Relaxed structures: Fm-3m HfB12(110) on Cmc21 Si2N2O(110)

2 cells of HfB12(110) on 3 of Si2N2O(110), with [1-10] along [1-10]; the film is strained by +0.2% and −1.2% in the plane and +0.4% along its normal. The learned potential PET-MAD placed the film on the substrate, for up to three pairs of terminations. DFT then relaxed up to 6 Å on each side of the interface, with the rest of the substrate held and the rest of the film rigid, and the same atoms of each slab alone.

The interface (96 B, 8 Hf, 48 N, 24 O and 48 Si atoms), relaxed in r2SCAN+rVV10:
224
Lattice="0 5.2174 0 -14.5465 0 0 0 0 40.96" pbc="T T F"
N -13.819 2.259 6.607
N -8.97 2.259 6.607
N -4.121 2.259 6.607
Si -12.316 2.621 7.023
Si -7.467 2.621 7.023
Si -2.618 2.621 7.023
O -11.732 4.103 7.133
O -6.883 4.103 7.133
O -2.034 4.103 7.133
N -11.366 1.462 7.765
N -6.517 1.462 7.765
N -1.668 1.462 7.765
Si -14.519 1.683 8.007
Si -9.67 1.683 8.007
Si -4.821 1.683 8.007
Si -12.12 0.007 8.286
Si -7.272 0.007 8.286
Si -2.423 0.007 8.286
N -13.802 0.19 8.574
N -8.953 0.19 8.574
N -4.104 0.19 8.574
O -14.326 2.77 9.241
O -9.477 2.77 9.241
O -4.628 2.77 9.241
Si -9.701 4.314 9.692
Si -4.852 4.314 9.692
Si -0.003 4.314 9.692
N -11.379 4.71 9.75
N -6.53 4.71 9.75
N -1.681 4.71 9.75
N -13.799 4.506 11.23
N -8.95 4.506 11.23
N -4.102 4.506 11.23
Si -12.126 4.879 11.294
Si -7.277 4.879 11.294
Si -2.429 4.879 11.294
O -11.867 1.174 11.825
O -7.019 1.174 11.825
O -2.17 1.174 11.825
N -11.373 3.775 12.385
N -6.524 3.775 12.385
N -1.675 3.775 12.385
Si -9.699 4.005 12.701
Si -4.85 4.005 12.701
Si -0.001 4.005 12.701
Si -12.123 2.328 12.939
Si -7.274 2.328 12.939
Si -2.425 2.328 12.939
N -13.797 2.558 13.255
N -8.948 2.558 13.255
N -4.1 2.558 13.255
O -14.292 5.16 13.815
O -9.443 5.16 13.815
O -4.594 5.16 13.815
Si -9.699 1.455 14.351
Si -4.85 1.455 14.351
Si -0.001 1.455 14.351
N -11.373 1.84 14.416
N -6.524 1.84 14.416
N -1.675 1.84 14.416
N -13.797 1.605 15.893
N -8.948 1.605 15.893
N -4.1 1.605 15.893
Si -12.123 1.991 15.958
Si -7.274 1.991 15.958
Si -2.425 1.991 15.958
O -11.867 3.503 16.493
O -7.019 3.503 16.493
O -2.17 3.503 16.493
N -11.373 0.887 17.053
N -6.524 0.887 17.053
N -1.675 0.887 17.053
Si -9.699 1.118 17.369
Si -4.85 1.118 17.369
Si -0.001 1.118 17.369
Si -12.123 4.658 17.607
Si -7.274 4.658 17.607
Si -2.425 4.658 17.607
N -13.797 4.888 17.923
N -8.948 4.888 17.923
N -4.1 4.888 17.923
O -14.292 2.272 18.484
O -9.443 2.272 18.484
O -4.594 2.272 18.484
Si -9.703 3.782 19.002
Si -4.849 3.788 19.021
Si -0.007 3.784 19.012
N -11.376 4.143 19.072
N -1.692 4.138 19.083
N -6.52 4.175 19.088
N -8.944 3.931 20.534
N -13.818 3.987 20.544
N -4.115 3.969 20.593
Si -12.13 4.309 20.615
Si -7.274 4.316 20.632
Si -2.418 4.33 20.634
O -11.837 0.609 21.096
O -2.15 0.654 21.07
O -6.947 0.575 21.234
N -11.396 3.176 21.713
N -6.534 3.201 21.731
N -1.7 3.249 21.785
Si -9.715 3.368 21.964
Si -4.862 3.366 22.014
Si -14.54 3.49 22.029
Si -12.159 1.706 22.263
Si -7.267 1.747 22.32
Si -2.411 1.728 22.268
N -13.846 1.979 22.41
N -8.955 1.929 22.5
N -4.117 1.907 22.492
O -9.36 4.492 23.083
O -14.194 4.628 23.153
O -4.564 4.438 23.332
Si -9.711 0.811 23.557
Si 0 0.956 23.618
Si -4.853 0.897 23.666
N -11.399 1.098 23.673
N -1.737 1.107 23.704
N -6.507 1.327 23.802
B -4.572 4.254 25.023
B -2.217 0.866 25.136
B -11.405 0.788 25.179
B -6.728 1.834 25.217
B -14.063 1.747 25.34
B -4.054 0.811 25.423
B -8.915 4.32 25.397
B -9.4 0.747 25.463
B -11.863 4.219 25.544
B -1.708 4.199 25.506
B -13.108 3.216 25.844
B -7.672 3.278 25.777
B -5.784 3.304 25.78
B -0.441 3.227 25.856
B -3.17 4.682 25.95
B -10.399 4.674 26.091
B -12.625 1.479 26.191
B -0.94 1.535 26.256
B -8.145 1.589 26.253
B -5.321 1.646 26.292
B -6.729 0.631 26.745
B -14.051 0.635 26.845
B -14.048 4.156 26.946
B -6.725 4.153 26.917
Hf -3.075 2.224 27.222
Hf -10.465 2.325 27.151
B -8.04 3.091 27.611
B -5.43 3.077 27.604
B -0.767 3.124 27.724
B -3.119 4.888 27.722
B -12.798 3.177 27.759
B -10.406 4.904 27.794
B -12.795 1.433 27.891
B -7.808 1.378 27.936
B -0.714 1.397 27.932
B -5.681 1.375 27.953
B -4.31 3.942 28.592
B -9.164 3.959 28.598
B -11.643 0.55 28.699
B -9.069 0.505 28.699
B -4.423 0.488 28.695
B -1.888 0.512 28.697
B -14.041 2.341 28.727
B -6.743 2.522 28.702
B -11.65 4.01 28.681
B -1.909 3.975 28.652
B -10.373 1.437 29.522
B -3.134 1.422 29.545
B -10.386 3.118 29.546
B -3.124 3.098 29.578
Hf -14.011 4.995 29.668
Hf -6.754 4.996 29.8
B -14.029 2.343 30.408
B -6.756 2.343 30.408
B -11.601 0.571 30.468
B -9.184 0.572 30.469
B -4.328 0.571 30.468
B -1.911 0.572 30.469
B -11.627 4.025 30.466
B -9.157 4.026 30.464
B -4.353 4.025 30.466
B -1.884 4.026 30.464
B -12.765 1.459 31.261
B -8.019 1.459 31.266
B -5.492 1.459 31.261
B -0.746 1.459 31.266
B -12.775 3.2 31.35
B -8.008 3.202 31.35
B -5.502 3.2 31.35
B -0.735 3.202 31.35
B -10.391 4.843 31.416
B -3.118 4.843 31.416
Hf -10.399 2.264 31.926
Hf -3.126 2.264 31.926
B -14.027 0.647 32.134
B -6.753 0.647 32.134
B -14.026 4.175 32.095
B -6.753 4.175 32.095
B -12.694 1.549 33.008
B -5.421 1.549 33.008
B -8.085 1.55 33.013
B -0.812 1.55 33.013
B -10.386 4.629 33.132
B -3.113 4.629 33.132
B -12.998 3.319 33.196
B -7.775 3.32 33.198
B -5.724 3.319 33.196
B -0.502 3.32 33.198
B -11.548 0.652 33.949
B -4.275 0.652 33.949
B -9.22 0.651 33.968
B -1.947 0.651 33.968
B -14.025 2.153 33.952
B -6.752 2.153 33.952
B -11.805 4.227 34.085
B -8.968 4.227 34.09
B -4.531 4.227 34.085
B -1.695 4.227 34.09
B -10.386 3.347 34.386
B -3.113 3.347 34.386
Hf -14.023 5.135 34.354
Hf -6.75 5.135 34.354
B -10.385 1.745 34.472
B -3.111 1.745 34.472

The strained slab of Fm-3m HfB12(110) alone (96 B and 8 Hf atoms), relaxed in r2SCAN+rVV10:
104
Lattice="0 5.2174 0 -14.5465 0 0 0 0 22.4" pbc="T T F"
B -11.242 0.575 6.517
B -9.558 0.577 6.517
B -3.969 0.575 6.517
B -2.284 0.577 6.517
B -11.8 4.247 6.598
B -4.526 4.247 6.598
B -8.997 4.25 6.596
B -1.723 4.251 6.596
B -14.036 1.894 6.682
B -6.763 1.895 6.682
B -12.974 3.209 7.062
B -7.825 3.211 7.061
B -5.7 3.209 7.062
B -0.551 3.211 7.061
B -12.557 1.429 7.248
B -8.243 1.431 7.249
B -5.284 1.43 7.248
B -0.97 1.431 7.249
B -10.399 4.548 7.477
B -3.126 4.548 7.477
B -14.037 0.642 7.908
B -6.763 0.641 7.908
B -14.036 4.178 7.998
B -6.763 4.178 7.998
Hf -10.401 2.3 8.26
Hf -3.127 2.3 8.26
B -12.73 1.447 9.011
B -8.069 1.446 9.011
B -5.457 1.447 9.011
B -0.796 1.446 9.012
B -13.023 3.258 9.089
B -7.777 3.257 9.087
B -5.75 3.259 9.089
B -0.504 3.257 9.087
B -10.399 4.63 9.155
B -3.126 4.63 9.155
B -11.566 0.565 9.885
B -9.232 0.564 9.886
B -4.293 0.565 9.885
B -1.959 0.564 9.886
B -14.037 2.107 9.927
B -6.763 2.107 9.927
B -11.8 4.037 9.979
B -8.999 4.036 9.978
B -4.527 4.037 9.979
B -1.726 4.036 9.978
B -10.399 3.187 10.683
B -3.126 3.187 10.683
B -10.399 1.49 10.779
B -3.126 1.49 10.779
Hf -14.034 4.953 11.04
Hf -6.761 4.952 11.04
B -11.608 0.545 11.726
B -9.191 0.546 11.728
B -4.335 0.545 11.726
B -1.918 0.546 11.728
B -14.037 2.318 11.666
B -6.763 2.318 11.666
B -11.634 3.999 11.725
B -9.164 4 11.723
B -4.361 3.999 11.725
B -1.891 4 11.723
B -12.773 1.433 12.52
B -8.027 1.434 12.524
B -5.5 1.433 12.52
B -0.753 1.434 12.524
B -12.782 3.175 12.608
B -8.015 3.177 12.609
B -5.509 3.175 12.608
B -0.742 3.177 12.609
B -10.399 4.818 12.675
B -3.125 4.818 12.675
Hf -10.406 2.238 13.185
Hf -3.133 2.238 13.185
B -14.034 0.621 13.393
B -6.761 0.621 13.393
B -14.034 4.149 13.354
B -6.76 4.149 13.354
B -12.702 1.524 14.267
B -8.092 1.525 14.272
B -5.428 1.524 14.267
B -0.819 1.525 14.272
B -10.394 4.604 14.39
B -3.12 4.604 14.39
B -13.005 3.293 14.454
B -7.783 3.295 14.457
B -5.732 3.293 14.454
B -0.509 3.295 14.457
B -11.556 0.627 15.208
B -9.227 0.625 15.226
B -4.282 0.627 15.208
B -1.954 0.625 15.226
B -14.032 2.127 15.21
B -6.759 2.127 15.21
B -11.812 4.202 15.344
B -8.976 4.201 15.349
B -4.539 4.202 15.344
B -1.702 4.201 15.349
B -10.394 3.321 15.645
B -3.121 3.321 15.645
Hf -14.03 5.109 15.613
Hf -6.757 5.109 15.613
B -10.392 1.72 15.73
B -3.119 1.72 15.73

The interface (96 B, 8 Hf, 48 N, 24 O and 48 Si atoms), relaxed in r2SCAN+rVV10:
224
Lattice="0 5.2174 0 -14.5465 0 0 0 0 43.2" pbc="T T F"
N -13.819 2.259 7.211
N -8.97 2.259 7.211
N -4.121 2.259 7.211
Si -12.316 2.621 7.628
Si -7.467 2.621 7.628
Si -2.618 2.621 7.628
O -11.732 4.103 7.738
O -6.883 4.103 7.738
O -2.034 4.103 7.738
N -11.366 1.462 8.37
N -6.517 1.462 8.37
N -1.668 1.462 8.37
Si -14.519 1.683 8.611
Si -9.67 1.683 8.611
Si -4.821 1.683 8.611
Si -12.12 0.007 8.89
Si -7.272 0.007 8.89
Si -2.423 0.007 8.89
N -13.802 0.19 9.179
N -8.953 0.19 9.179
N -4.104 0.19 9.179
O -14.326 2.77 9.846
O -9.477 2.77 9.846
O -4.628 2.77 9.846
Si -9.701 4.314 10.296
Si -4.852 4.314 10.296
Si -0.003 4.314 10.296
N -11.379 4.71 10.355
N -6.53 4.71 10.355
N -1.681 4.71 10.355
N -13.799 4.506 11.835
N -8.95 4.506 11.835
N -4.102 4.506 11.835
Si -12.126 4.879 11.898
Si -7.277 4.879 11.898
Si -2.429 4.879 11.898
O -11.867 1.174 12.429
O -7.019 1.174 12.429
O -2.17 1.174 12.429
N -11.373 3.775 12.989
N -6.524 3.775 12.989
N -1.675 3.775 12.989
Si -9.699 4.005 13.306
Si -4.85 4.005 13.306
Si -0.001 4.005 13.306
Si -12.123 2.328 13.543
Si -7.274 2.328 13.543
Si -2.425 2.328 13.543
N -13.797 2.558 13.859
N -8.948 2.558 13.859
N -4.1 2.558 13.859
O -14.292 5.16 14.42
O -9.443 5.16 14.42
O -4.594 5.16 14.42
Si -9.699 1.455 14.955
Si -4.85 1.455 14.955
Si -0.001 1.455 14.955
N -11.373 1.84 15.02
N -6.524 1.84 15.02
N -1.675 1.84 15.02
N -13.797 1.605 16.497
N -8.948 1.605 16.497
N -4.1 1.605 16.497
Si -12.123 1.991 16.562
Si -7.274 1.991 16.562
Si -2.425 1.991 16.562
O -11.867 3.503 17.097
O -7.019 3.503 17.097
O -2.17 3.503 17.097
N -11.373 0.887 17.658
N -6.524 0.887 17.658
N -1.675 0.887 17.658
Si -9.699 1.118 17.974
Si -4.85 1.118 17.974
Si -0.001 1.118 17.974
Si -12.123 4.658 18.212
Si -7.274 4.658 18.212
Si -2.425 4.658 18.212
N -13.797 4.888 18.528
N -8.948 4.888 18.528
N -4.1 4.888 18.528
O -14.292 2.272 19.088
O -9.443 2.272 19.088
O -4.594 2.272 19.088
Si -14.544 3.788 19.623
Si -9.701 3.789 19.627
Si -4.847 3.776 19.616
N -11.378 4.168 19.701
N -6.52 4.185 19.687
N -1.667 4.198 19.703
N -4.066 3.813 21.135
N -13.784 3.955 21.159
N -8.963 4.01 21.167
Si -7.274 4.342 21.227
Si -2.437 4.335 21.247
Si -12.111 4.342 21.257
O -11.815 0.637 21.788
O -6.984 0.603 21.819
O -2.289 0.647 21.804
N -6.539 3.2 22.279
N -11.371 3.264 22.409
N -1.666 3.253 22.361
Si -4.873 3.419 22.609
Si -14.525 3.459 22.632
Si -9.682 3.522 22.659
Si -12.096 1.772 22.921
Si -7.305 1.79 22.876
Si -2.466 1.817 22.925
N -13.783 1.993 23.138
N -8.999 2.008 23.07
N -4.098 2.096 23.414
O -4.684 4.783 23.417
O -14.173 4.639 23.708
O -9.343 4.653 23.82
Si -4.966 0.846 24.344
Si -14.496 0.899 24.282
Si -9.624 0.996 24.343
N -11.372 1.177 24.432
N -1.627 1.308 24.352
N -6.582 1.442 24.408
B -1.682 2.052 25.564
B -12.021 0.836 25.701
B -7.044 2.131 25.663
B -8.149 3.549 25.806
B -13.55 1.698 25.921
B -8.878 1.988 25.897
B -4.703 4.979 26.045
B -13.905 3.329 26.146
B -2.099 3.51 26.138
B -6.38 3.788 26.163
B -0.599 4.455 26.51
B -0.468 0.976 26.657
B -7.68 4.756 26.799
B -7.798 1.19 26.989
Hf -11.542 2.81 27.116
Hf -4.188 2.96 27.166
B -11.519 0.195 27.359
B -1.856 2.019 27.426
B -6.424 2.117 27.485
B -13.844 1.934 27.647
B -9.205 2.049 27.606
B -4.238 0.078 27.654
B -8.86 3.759 27.679
B -14.112 3.718 27.818
B -1.658 3.771 27.767
B -6.709 3.796 27.904
B -10.357 1.124 28.445
B -3.041 1.148 28.382
B -10.196 4.564 28.384
B -12.636 1.105 28.515
B -5.326 1.188 28.456
B -7.796 2.542 28.518
B -12.779 4.554 28.495
B -0.611 2.577 28.599
B -2.873 4.616 28.605
B -5.527 4.659 28.722
B -11.477 3.665 29.348
B -4.162 2.042 29.437
B -4.177 3.727 29.439
B -11.476 1.984 29.457
Hf -7.842 0.13 29.659
Hf -0.51 0.085 29.674
B -7.801 2.706 30.233
B -10.212 4.515 30.246
B -12.698 1.055 30.319
B -10.229 1.059 30.276
B -5.413 1.071 30.294
B -2.945 1.073 30.261
B -0.549 2.715 30.265
B -12.69 4.509 30.323
B -2.928 4.535 30.344
B -5.42 4.524 30.408
B -9.046 1.882 31.135
B -1.773 1.882 31.135
B -9.045 3.653 31.136
B -1.772 3.653 31.136
B -11.454 0.157 31.2
B -4.181 0.157 31.2
B -13.852 1.89 31.195
B -6.579 1.89 31.195
B -13.851 3.646 31.195
B -6.578 3.646 31.195
Hf -11.419 2.774 31.863
Hf -4.146 2.774 31.863
B -7.824 1 32.059
B -0.551 1 32.059
B -7.826 4.533 32.06
B -0.553 4.533 32.06
B -11.49 0.156 32.856
B -4.216 0.156 32.856
B -9.111 1.885 32.903
B -1.838 1.885 32.903
B -9.111 3.649 32.905
B -1.838 3.649 32.905
B -13.874 1.88 33.039
B -6.601 1.88 33.039
B -13.875 3.652 33.041
B -6.602 3.652 33.041
B -10.334 1.079 33.755
B -3.061 1.079 33.755
B -10.332 4.457 33.753
B -3.058 4.457 33.753
B -12.637 1.044 33.852
B -5.364 1.044 33.852
B -7.899 2.766 33.93
B -0.625 2.766 33.93
B -12.637 4.493 33.851
B -5.364 4.493 33.851
Hf -7.933 0.163 34.329
Hf -0.66 0.163 34.329
B -11.525 1.706 35.115
B -4.252 1.706 35.115
B -11.521 3.824 35.11
B -4.248 3.824 35.11
B -12.68 0.155 35.36
B -5.407 0.155 35.36
B -8.933 2.769 35.377
B -1.66 2.769 35.377
B -9.894 1.173 35.523
B -2.621 1.173 35.523
B -9.894 4.364 35.523
B -2.62 4.364 35.523
B -11.209 0.161 36.097
B -3.936 0.161 36.097

The strained slab of Fm-3m HfB12(110) alone (96 B and 8 Hf atoms), relaxed in r2SCAN+rVV10:
104
Lattice="0 5.2174 0 -14.5465 0 0 0 0 24" pbc="T T F"
B -12.489 4.45 6.756
B -3.223 4.449 6.76
B -9.541 4.2 6.97
B -6.173 4.2 6.971
B -11.045 4.959 7.01
B -4.668 4.959 7.018
B -8.853 2.728 7.171
B -6.859 2.726 7.164
B -13.818 3.682 7.356
B -1.89 3.682 7.357
B -7.856 4.642 7.371
B -7.855 1.363 7.511
B -0.583 4.825 7.756
B -0.583 1.378 8.005
Hf -11.287 2.85 8.205
Hf -4.43 2.848 8.206
B -13.769 2.298 8.539
B -1.94 2.297 8.544
B -11.465 0.189 8.695
B -4.253 0.186 8.699
B -8.954 1.981 8.815
B -6.753 1.979 8.811
B -8.913 3.792 8.827
B -6.794 3.794 8.822
B -14.177 3.966 9.022
B -1.536 3.965 9.021
B -12.644 1.298 9.481
B -3.077 1.299 9.474
B -10.203 1.153 9.613
B -5.514 1.155 9.626
B -0.575 2.648 9.646
B -10.157 4.621 9.675
B -5.562 4.62 9.688
B -7.846 2.878 9.825
B -12.879 4.788 9.784
B -2.838 4.791 9.776
B -11.461 2.083 10.516
B -4.252 2.086 10.519
B -11.482 3.775 10.469
B -4.234 3.777 10.471
Hf -7.856 0.346 10.774
Hf -0.581 0.217 10.893
B -12.739 1.125 11.35
B -2.97 1.124 11.32
B -10.272 1.162 11.435
B -0.569 2.782 11.377
B -10.245 4.598 11.444
B -5.44 1.165 11.463
B -7.841 2.863 11.452
B -12.706 4.58 11.501
B -5.471 4.599 11.466
B -3.009 4.583 11.482
B -11.491 0.242 12.342
B -4.217 0.242 12.342
B -13.888 1.975 12.337
B -9.082 1.967 12.277
B -6.615 1.975 12.337
B -1.809 1.967 12.277
B -13.887 3.731 12.336
B -9.081 3.739 12.278
B -6.614 3.731 12.336
B -1.808 3.739 12.278
Hf -11.455 2.859 13.005
Hf -4.182 2.859 13.005
B -7.86 1.085 13.2
B -0.587 1.085 13.2
B -7.862 4.618 13.202
B -0.589 4.618 13.202
B -11.526 0.241 13.998
B -4.253 0.241 13.998
B -9.148 1.97 14.045
B -1.874 1.97 14.045
B -9.147 3.734 14.047
B -1.874 3.734 14.047
B -13.911 1.965 14.181
B -6.637 1.965 14.181
B -13.911 3.737 14.183
B -6.638 3.737 14.183
B -10.37 1.164 14.897
B -3.097 1.164 14.897
B -10.368 4.542 14.895
B -3.094 4.542 14.895
B -12.673 1.129 14.994
B -5.4 1.129 14.994
B -12.674 4.578 14.993
B -5.4 4.578 14.993
B -7.935 2.851 15.072
B -0.661 2.851 15.072
Hf -7.969 0.247 15.47
Hf -0.696 0.247 15.47
B -11.561 1.791 16.257
B -4.288 1.791 16.257
B -11.557 3.909 16.252
B -4.284 3.909 16.252
B -12.716 0.24 16.502
B -5.443 0.24 16.502
B -8.969 2.854 16.519
B -1.696 2.854 16.519
B -9.93 1.258 16.665
B -2.657 1.258 16.665
B -9.93 4.449 16.664
B -2.656 4.449 16.664
B -11.245 0.245 17.239
B -3.972 0.245 17.239

The interface (96 B, 8 Hf, 48 N, 24 O and 48 Si atoms), relaxed in r2SCAN+rVV10:
224
Lattice="0 5.2174 0 -14.5465 0 0 0 0 40.96" pbc="T T F"
N -13.819 2.259 6.578
N -8.97 2.259 6.578
N -4.121 2.259 6.578
Si -12.316 2.621 6.994
Si -7.467 2.621 6.994
Si -2.618 2.621 6.994
O -11.732 4.103 7.104
O -6.883 4.103 7.104
O -2.034 4.103 7.104
N -11.366 1.462 7.737
N -6.517 1.462 7.737
N -1.668 1.462 7.737
Si -14.519 1.683 7.978
Si -9.67 1.683 7.978
Si -4.821 1.683 7.978
Si -12.12 0.007 8.257
Si -7.272 0.007 8.257
Si -2.423 0.007 8.257
N -13.802 0.19 8.546
N -8.953 0.19 8.546
N -4.104 0.19 8.546
O -14.326 2.77 9.212
O -9.477 2.77 9.212
O -4.628 2.77 9.212
Si -9.701 4.314 9.663
Si -4.852 4.314 9.663
Si -0.003 4.314 9.663
N -11.379 4.71 9.722
N -6.53 4.71 9.722
N -1.681 4.71 9.722
N -13.799 4.506 11.202
N -8.95 4.506 11.202
N -4.102 4.506 11.202
Si -12.126 4.879 11.265
Si -7.277 4.879 11.265
Si -2.429 4.879 11.265
O -11.867 1.174 11.796
O -7.019 1.174 11.796
O -2.17 1.174 11.796
N -11.373 3.775 12.356
N -6.524 3.775 12.356
N -1.675 3.775 12.356
Si -9.699 4.005 12.672
Si -4.85 4.005 12.672
Si -0.001 4.005 12.672
Si -12.123 2.328 12.91
Si -7.274 2.328 12.91
Si -2.425 2.328 12.91
N -13.797 2.558 13.226
N -8.948 2.558 13.226
N -4.1 2.558 13.226
O -14.292 5.16 13.787
O -9.443 5.16 13.787
O -4.594 5.16 13.787
Si -9.699 1.455 14.322
Si -4.85 1.455 14.322
Si -0.001 1.455 14.322
N -11.373 1.84 14.387
N -6.524 1.84 14.387
N -1.675 1.84 14.387
N -13.797 1.605 15.864
N -8.948 1.605 15.864
N -4.1 1.605 15.864
Si -12.123 1.991 15.929
Si -7.274 1.991 15.929
Si -2.425 1.991 15.929
O -11.867 3.503 16.464
O -7.019 3.503 16.464
O -2.17 3.503 16.464
N -11.373 0.887 17.025
N -6.524 0.887 17.025
N -1.675 0.887 17.025
Si -9.699 1.118 17.341
Si -4.85 1.118 17.341
Si -0.001 1.118 17.341
Si -12.123 4.658 17.578
Si -7.274 4.658 17.578
Si -2.425 4.658 17.578
N -13.797 4.888 17.895
N -8.948 4.888 17.895
N -4.1 4.888 17.895
O -14.292 2.272 18.455
O -9.443 2.272 18.455
O -4.594 2.272 18.455
Si -14.544 3.778 18.983
Si -9.703 3.787 18.982
Si -4.848 3.784 18.998
N -6.515 4.188 19.049
N -11.377 4.177 19.079
N -1.668 4.184 19.061
N -13.772 3.831 20.507
N -8.948 3.97 20.502
N -4.095 3.941 20.556
Si -12.117 4.254 20.648
Si -7.289 4.416 20.567
Si -2.417 4.366 20.603
O -7.035 0.734 21.038
O -2.307 0.7 21.067
O -11.799 0.496 21.312
N -6.538 3.336 21.678
N -1.66 3.26 21.707
N -11.37 3.145 21.763
Si -14.497 3.305 21.983
Si -9.699 3.515 21.984
Si -4.882 3.511 22.024
Si -2.473 1.819 22.249
Si -7.293 1.871 22.185
Si -12.04 1.676 22.403
N -8.956 2.092 22.516
N -13.723 1.887 22.638
N -4.14 2.091 22.686
O -14.021 4.516 22.948
O -9.54 4.794 22.948
O -4.631 4.632 23.251
Si -0.04 0.673 23.572
N -1.633 1.226 23.558
N -6.636 1.411 23.689
Si -9.487 0.993 23.773
Si -4.975 0.999 23.814
N -11.247 1.388 24.034
B -7.687 1.43 24.854
B -1.204 1.581 24.978
Hf -11.672 3.317 25.304
B -8.156 5.066 25.302
Hf -4.383 3.59 25.383
B -0.639 0.009 25.496
B -11.608 1.007 25.564
B -4.469 1.081 25.741
B -13.896 4.223 25.685
B -9.459 4.182 25.706
B -14.251 2.596 25.823
B -6.743 4.328 25.829
B -2.099 4.432 25.832
B -9.01 2.538 25.853
B -1.937 2.756 25.912
B -7.097 2.628 26.001
B -10.665 5.115 26.535
B -12.67 5.156 26.483
B -12.99 1.706 26.602
B -5.6 0.052 26.678
B -3.287 0.095 26.676
B -10.312 1.674 26.672
B -5.742 1.849 26.728
B -3.185 1.882 26.707
B -0.728 3.777 26.733
B -8.12 3.76 26.776
B -11.68 2.597 27.524
B -4.45 2.736 27.632
B -11.697 4.265 27.594
B -4.433 4.41 27.641
Hf -7.926 0.933 27.723
Hf -0.946 1.01 27.72
B -12.879 0.028 28.428
B -10.508 0.029 28.431
B -12.956 1.78 28.413
B -10.426 1.78 28.442
B -0.766 3.681 28.428
B -5.641 0.096 28.495
B -3.227 0.104 28.491
B -5.678 1.853 28.516
B -3.208 1.864 28.5
B -8.088 3.68 28.461
B -14.11 2.666 29.268
B -9.284 2.667 29.284
B -6.854 2.696 29.313
B -2.019 2.712 29.3
B -14.034 4.456 29.318
B -9.369 4.454 29.335
B -6.795 4.476 29.329
B -2.056 4.494 29.317
B -11.696 0.971 29.373
B -4.436 0.99 29.425
B -8.065 0.125 30.214
B -0.791 0.125 30.214
B -8.066 1.793 30.213
B -0.793 1.793 30.213
Hf -11.705 3.569 30.21
Hf -4.431 3.569 30.21
B -11.704 0.97 31.086
B -4.43 0.97 31.086
B -14.031 2.683 31.079
B -9.376 2.685 31.079
B -6.757 2.683 31.079
B -2.103 2.685 31.079
B -14.017 4.446 31.072
B -9.387 4.45 31.074
B -6.744 4.446 31.072
B -2.114 4.45 31.074
B -8.066 3.584 31.772
B -0.792 3.584 31.772
B -12.851 0.031 32.013
B -10.552 0.034 32.014
B -5.578 0.031 32.013
B -3.279 0.034 32.014
B -12.874 1.873 32.027
B -10.531 1.873 32.023
B -5.601 1.873 32.027
B -3.257 1.873 32.023
Hf -8.075 0.958 32.823
Hf -0.801 0.958 32.823
B -11.7 2.685 33.204
B -4.427 2.685 33.204
B -11.701 4.446 33.196
B -4.428 4.446 33.196
B -8.069 3.579 33.358
B -0.796 3.579 33.358
B -13.134 0.08 33.867
B -10.277 0.08 33.876
B -5.861 0.08 33.867
B -3.004 0.08 33.876
B -10.267 1.849 33.879
B -2.993 1.849 33.879
B -13.138 1.851 33.886
B -5.865 1.851 33.886
B -11.702 0.984 34.255
B -4.429 0.984 34.255
B -14.479 2.672 34.485
B -8.929 2.671 34.486
B -7.206 2.672 34.485
B -1.656 2.671 34.486
B -14.474 4.486 34.482
B -8.933 4.482 34.486
B -7.2 4.486 34.482
B -1.659 4.482 34.486

The strained slab of Fm-3m HfB12(110) alone (96 B and 8 Hf atoms), relaxed in r2SCAN+rVV10:
104
Lattice="0 5.2174 0 -14.5465 0 0 0 0 22.4" pbc="T T F"
B -8.05 1.421 6.574
B -0.777 1.421 6.574
Hf -11.684 3.24 6.636
Hf -4.41 3.24 6.636
B -8.045 5.045 6.677
B -0.772 5.045 6.677
B -11.683 1.021 7.048
B -4.41 1.021 7.047
B -13.914 4.163 6.978
B -9.452 4.165 6.978
B -6.641 4.163 6.978
B -2.179 4.164 6.978
B -14.186 2.532 7.14
B -9.183 2.534 7.135
B -6.912 2.532 7.14
B -1.909 2.534 7.135
B -8.046 3.734 7.927
B -0.773 3.734 7.927
B -12.693 5.086 7.857
B -10.672 5.086 7.857
B -5.42 5.086 7.857
B -3.399 5.086 7.857
B -13.008 1.617 8.035
B -10.357 1.618 8.033
B -5.735 1.617 8.035
B -3.084 1.618 8.032
B -11.682 2.501 8.88
B -4.409 2.501 8.88
B -11.682 4.185 8.933
B -4.409 4.185 8.933
Hf -8.045 0.857 9.098
Hf -0.77 0.857 9.098
B -8.046 3.551 9.667
B -0.773 3.551 9.667
B -12.897 5.161 9.738
B -10.467 5.16 9.739
B -5.624 5.161 9.738
B -3.194 5.16 9.739
B -12.946 1.696 9.792
B -10.417 1.695 9.79
B -5.673 1.696 9.792
B -3.144 1.695 9.79
B -14.113 2.58 10.587
B -9.251 2.579 10.586
B -6.84 2.58 10.587
B -1.978 2.579 10.586
B -14.06 4.359 10.601
B -9.305 4.359 10.603
B -6.786 4.359 10.601
B -2.032 4.359 10.602
B -11.682 0.85 10.702
B -4.409 0.85 10.702
B -8.044 0.015 11.52
B -0.77 0.015 11.52
B -8.046 1.684 11.519
B -0.772 1.684 11.519
Hf -11.684 3.46 11.516
Hf -4.41 3.46 11.516
B -11.683 0.861 12.391
B -4.409 0.861 12.391
B -14.01 2.573 12.385
B -9.355 2.576 12.385
B -6.737 2.573 12.385
B -2.082 2.576 12.385
B -13.996 4.337 12.377
B -9.366 4.34 12.379
B -6.723 4.337 12.377
B -2.093 4.34 12.379
B -8.045 3.474 13.077
B -0.771 3.474 13.077
B -12.854 1.763 13.332
B -10.51 1.764 13.329
B -5.58 1.763 13.332
B -3.236 1.764 13.329
B -12.831 5.139 13.318
B -10.531 5.142 13.32
B -5.557 5.139 13.318
B -3.258 5.142 13.32
Hf -8.054 0.849 14.129
Hf -0.78 0.849 14.129
B -11.68 2.576 14.51
B -4.406 2.576 14.51
B -11.681 4.336 14.502
B -4.407 4.336 14.502
B -8.048 3.47 14.664
B -0.775 3.47 14.664
B -13.117 1.741 15.192
B -10.246 1.739 15.185
B -5.844 1.741 15.192
B -2.972 1.739 15.185
B -13.113 5.188 15.172
B -10.256 5.188 15.182
B -5.84 5.188 15.172
B -2.983 5.188 15.182
B -11.681 0.875 15.56
B -4.408 0.875 15.56
B -14.458 2.562 15.791
B -8.909 2.561 15.791
B -7.185 2.562 15.791
B -1.635 2.561 15.791
B -14.453 4.377 15.788
B -8.912 4.372 15.792
B -7.179 4.377 15.788
B -1.639 4.372 15.792
